Relaxed surfaces of Sn2SeTe2 (Pnma)

Miller indices refer to the conventional cell with roughly a = 9.7 Å, b = 4.1 Å, c = 15.5 Å. A slab's termination, or an adsorbate's site, needn't be the most stable one. Unless it was free, the lattice is the bulk crystal's, which may come from another functional.

A (101) slab (8 Se, 16 Sn and 16 Te atoms), relaxed in r2SCAN+rVV10:
40
Lattice="4.1653 0 0 0 17.783 0 0 0 32.9851" pbc="T T F"
Sn 1.041 17.484 7.187
Te 3.124 1.466 8.228
Te 1.041 7.239 9.442
Te 1.041 15.871 9.631
Sn 1.041 4.278 10.066
Sn 3.124 17.652 10.71
Se 3.124 10.165 11.348
Sn 3.124 7.498 11.478
Se 1.041 1.471 11.648
Te 3.124 4.652 12.079
Te 1.041 13.227 12.836
Se 3.124 16.408 13.103
Sn 1.041 10.374 13.198
Se 1.041 7.687 13.367
Sn 1.041 0.23 14.075
Sn 3.124 13.497 14.918
Te 3.124 2.052 15.062
Te 3.124 10.531 15.292
Sn 1.041 5.026 15.358
Te 3.124 6.79 16.487
Te 1.041 16.458 16.499
Sn 3.124 0.439 17.627
Te 1.041 12.716 17.693
Te 1.041 3.413 17.924
Sn 1.041 9.751 18.067
Sn 3.124 5.235 18.91
Se 3.124 15.561 19.618
Sn 3.124 12.873 19.787
Se 1.041 6.84 19.882
Te 3.124 10.02 20.15
Te 1.041 0.812 20.906
Se 3.124 3.993 21.337
Sn 1.041 15.75 21.507
Se 1.041 13.083 21.638
Sn 1.041 5.595 22.275
Sn 3.124 1.187 22.919
Te 3.124 7.377 23.354
Te 3.124 16.008 23.543
Te 1.041 3.998 24.757
Sn 3.124 5.763 25.798

A (013) slab (16 Se, 32 Sn and 32 Te atoms), relaxed in r2SCAN+rVV10 with the first 32 atoms held:
80
Lattice="9.8578 0 0 0 19.3703 0 0 0 26.376" pbc="T T F"
Sn 5.202 0.119 10.792
Sn 9.585 9.805 10.792
Se 0.139 0.807 11.372
Te 2.741 7.267 11.375
Se 4.79 10.492 11.372
Te 2.188 16.952 11.375
Se 9.719 4.567 11.821
Te 7.67 7.792 11.819
Se 5.068 14.253 11.821
Te 7.116 17.478 11.819
Sn 4.656 5.255 12.402
Sn 0.273 14.94 12.402
Te 6.505 2.207 12.555
Te 8.281 11.893 12.555
Sn 1.531 2.582 12.871
Sn 3.398 12.267 12.871
Sn 8.326 0.105 13.505
Sn 6.46 9.79 13.505
Te 3.353 0.48 13.821
Te 1.576 10.165 13.821
Sn 9.585 7.118 13.974
Sn 5.202 16.803 13.974
Te 2.741 4.58 14.557
Se 4.79 7.805 14.555
Te 2.188 14.265 14.557
Se 0.139 17.49 14.555
Se 9.719 1.88 15.004
Te 7.67 5.105 15.001
Se 5.068 11.566 15.004
Te 7.116 14.791 15.001
Sn 4.656 2.568 15.584
Sn 0.273 12.253 15.584
Sn 8.489 5.322 7.106
Te 3.19 5.864 7.136
Sn 6.298 15.007 7.106
Te 1.739 15.549 7.136
Te 1.729 8.27 7.392
Te 3.199 17.956 7.392
Se 0.094 3.333 8.12
Sn 4.992 3.336 8.062
Se 4.834 13.018 8.12
Sn 9.794 13.021 8.062
Te 6.801 1.056 8.46
Te 7.986 10.741 8.46
Se 9.633 7.259 8.729
Se 5.154 16.944 8.729
Sn 4.412 7.826 9.062
Sn 0.517 17.511 9.062
Te 6.667 5.235 9.41
Te 8.12 14.92 9.41
Sn 1.495 5.123 9.73
Sn 3.433 14.808 9.73
Sn 8.377 2.73 10.32
Sn 6.41 12.415 10.32
Te 3.497 3.114 10.552
Te 1.432 12.799 10.552
Te 8.426 9.258 15.824
Te 6.36 18.943 15.824
Sn 3.448 9.642 16.056
Sn 1.481 19.328 16.056
Sn 6.424 7.249 16.646
Sn 8.362 16.934 16.646
Te 1.738 7.137 16.966
Te 3.191 16.822 16.966
Sn 9.341 4.546 17.314
Sn 5.446 14.231 17.314
Se 4.704 5.114 17.647
Se 0.225 14.799 17.647
Te 3.057 1.631 17.916
Te 1.872 11.316 17.916
Sn 0.064 9.036 18.314
Se 5.023 9.04 18.256
Sn 4.865 18.721 18.314
Se 9.763 18.725 18.256
Te 6.658 4.102 18.984
Te 8.128 13.787 18.984
Te 8.119 6.509 19.24
Te 6.667 16.194 19.24
Sn 3.56 7.051 19.27
Sn 1.369 16.736 19.27

A (001) slab (4 Se, 8 Sn and 8 Te atoms), relaxed in r2SCAN+rVV10:
20
Lattice="4.1653 0 0 0 9.8578 0 0 0 28.3929" pbc="T T F"
Te 3.124 7.093 7.129
Sn 1.041 5.22 8.069
Se 1.041 0.197 8.894
Sn 3.124 8.395 9.698
Te 3.124 3.335 10.271
Te 1.041 6.531 10.693
Sn 1.041 1.509 11.242
Se 3.124 9.694 12.079
Sn 3.124 4.615 13.025
Te 1.041 2.701 13.876
Te 1.041 7.63 14.517
Sn 3.124 9.544 15.368
Se 3.124 4.766 16.314
Sn 1.041 6.438 17.151
Te 1.041 1.602 17.7
Te 3.124 8.264 18.122
Sn 3.124 3.466 18.695
Se 1.041 5.126 19.499
Sn 1.041 0.291 20.324
Te 3.124 2.164 21.264

A (103) slab (12 Se, 24 Sn and 24 Te atoms), relaxed in r2SCAN+rVV10:
60
Lattice="4.1653 0 0 0 33.0702 0 0 0 31.7087" pbc="T T F"
Sn 1.041 30.468 6.91
Te 3.124 32.519 7.007
Te 1.041 13.641 9.787
Te 1.041 20.569 9.835
Te 1.041 30.203 9.827
Sn 3.124 32.294 9.905
Se 1.041 1.083 9.996
Se 3.124 17.126 10.012
Sn 3.124 14.862 11.433
Sn 1.041 5.798 11.542
Te 3.124 7.909 11.544
Sn 1.041 18.232 11.51
Sn 3.124 21.79 11.55
Sn 1.041 11.347 11.77
Se 3.124 32.274 12.607
Sn 1.041 1.073 12.674
Te 3.124 3.151 12.706
Se 1.041 15.961 12.984
Te 3.124 12.67 13.342
Te 3.124 19.41 13.251
Te 1.041 29.211 13.864
Te 1.041 22.428 14.321
Se 3.124 25.814 14.308
Sn 3.124 7.859 14.446
Te 1.041 5.773 14.472
Se 1.041 9.707 14.525
Sn 3.124 30.568 15.44
Te 1.041 0.866 15.565
Sn 1.041 26.992 15.728
Sn 3.124 2.932 15.761
Sn 1.041 14.698 15.948
Sn 3.124 23.709 15.98
Te 3.124 16.765 16.143
Sn 1.041 20.133 16.268
Se 3.124 7.924 17.184
Te 3.124 11.857 17.237
Sn 1.041 9.771 17.263
Se 1.041 24.887 17.401
Te 3.124 28.273 17.388
Te 3.124 21.489 17.845
Te 1.041 4.961 18.367
Te 1.041 31.291 18.457
Se 3.124 1.669 18.725
Te 1.041 14.48 19.003
Sn 3.124 16.558 19.034
Se 1.041 18.427 19.101
Sn 3.124 6.284 19.938
Te 1.041 9.722 20.165
Sn 3.124 11.833 20.167
Sn 1.041 28.911 20.159
Sn 3.124 32.469 20.199
Sn 1.041 2.769 20.276
Se 1.041 0.505 21.697
Se 3.124 16.548 21.713
Sn 1.041 18.407 21.803
Te 3.124 3.99 21.922
Te 3.124 20.497 21.881
Te 3.124 30.132 21.874
Te 1.041 18.182 24.701
Sn 3.124 20.233 24.798

A (113) slab (16 Se, 32 Sn and 32 Te atoms), relaxed in r2SCAN+rVV10 with the first 34 atoms held:
80
Lattice="10.7016 0 0 4.8637 18.7498 0 0 0 27.876" pbc="T T F"
Te 3.741 3.761 11.431
Sn 8.788 7.835 11.572
Sn 3.089 11.857 11.65
Sn 9.25 14.959 11.632
Se 6.439 6.393 12.058
Sn 12.939 16.764 12.146
Sn 5.869 18.38 12.483
Se 7.505 10.001 12.571
Sn 4.694 1.435 12.996
Sn 10.855 4.537 12.979
Sn 5.156 8.559 13.056
Te 10.203 12.633 13.197
Te 8.281 3.126 13.368
Te 2.668 7.033 13.401
Se 13.667 14.524 13.657
Te 10.451 16.805 13.71
Te 6.736 15.984 13.947
Se 14.221 18.265 14
Te 9.655 7.006 14.256
Te 4.042 10.913 14.29
Te 2.12 1.405 14.46
Sn 7.167 5.479 14.601
Sn 12.169 9.502 14.679
Sn 7.629 12.604 14.661
Se 4.818 4.037 15.086
Sn 11.318 14.408 15.174
Sn 4.248 16.025 15.511
Se 5.884 7.646 15.6
Sn 9.234 2.182 16.007
Sn 7.936 17.829 16.025
Sn 3.535 6.204 16.085
Te 8.582 10.278 16.226
Te 6.66 0.771 16.396
Te 11.748 4.678 16.43
Te 13.269 18.347 7.018
Te 11.73 8.721 7.22
Se 1.026 1.292 7.717
Te 4.871 2.227 7.74
Sn 10.816 18.022 8.481
Sn 9.975 9.974 8.812
Se 8.768 12.195 9.043
Se 7.805 8.593 9.119
Sn 9.813 0.398 9.235
Sn 2.709 1.846 9.545
Sn 12.483 7.232 9.694
Sn 6.29 3.502 9.896
Te 11.746 15.296 10.063
Sn 6.741 10.956 10.247
Te 10.023 5.562 10.301
Te 4.288 9.439 10.285
Se 4.57 16.927 10.599
Te 7.197 0.681 10.733
Te 8.35 18.265 10.932
Te 5.565 13.325 11.043
Se 10.944 1.886 11.186
Te 11.238 9.416 11.267
Se 12.077 12.17 16.46
Te 8.838 14.525 16.737
Te 5.111 13.358 16.964
Se 12.579 15.857 17.072
Te 2.359 8.534 17.332
Te 8.026 4.602 17.36
Te 5.424 17.505 17.592
Sn 5.48 3.052 17.709
Sn 6.036 10.533 17.768
Sn 10.588 6.957 17.908
Sn 9.622 12.193 18.108
Se 3.278 1.601 18.188
Sn 13.215 13.647 18.435
Se 4.276 5.258 18.595
Sn 1.969 3.702 18.849
Sn 7.875 0.085 19.039
Sn 6.359 14.777 19.207
Te 10.315 1.835 19.464
Te 7.453 11.826 19.922
Se 11.332 12.669 19.941
Sn 8.69 4.022 20.255
Te 6.308 2.143 20.355
Te 11.546 5.692 20.439
Te 3.879 14.557 20.649
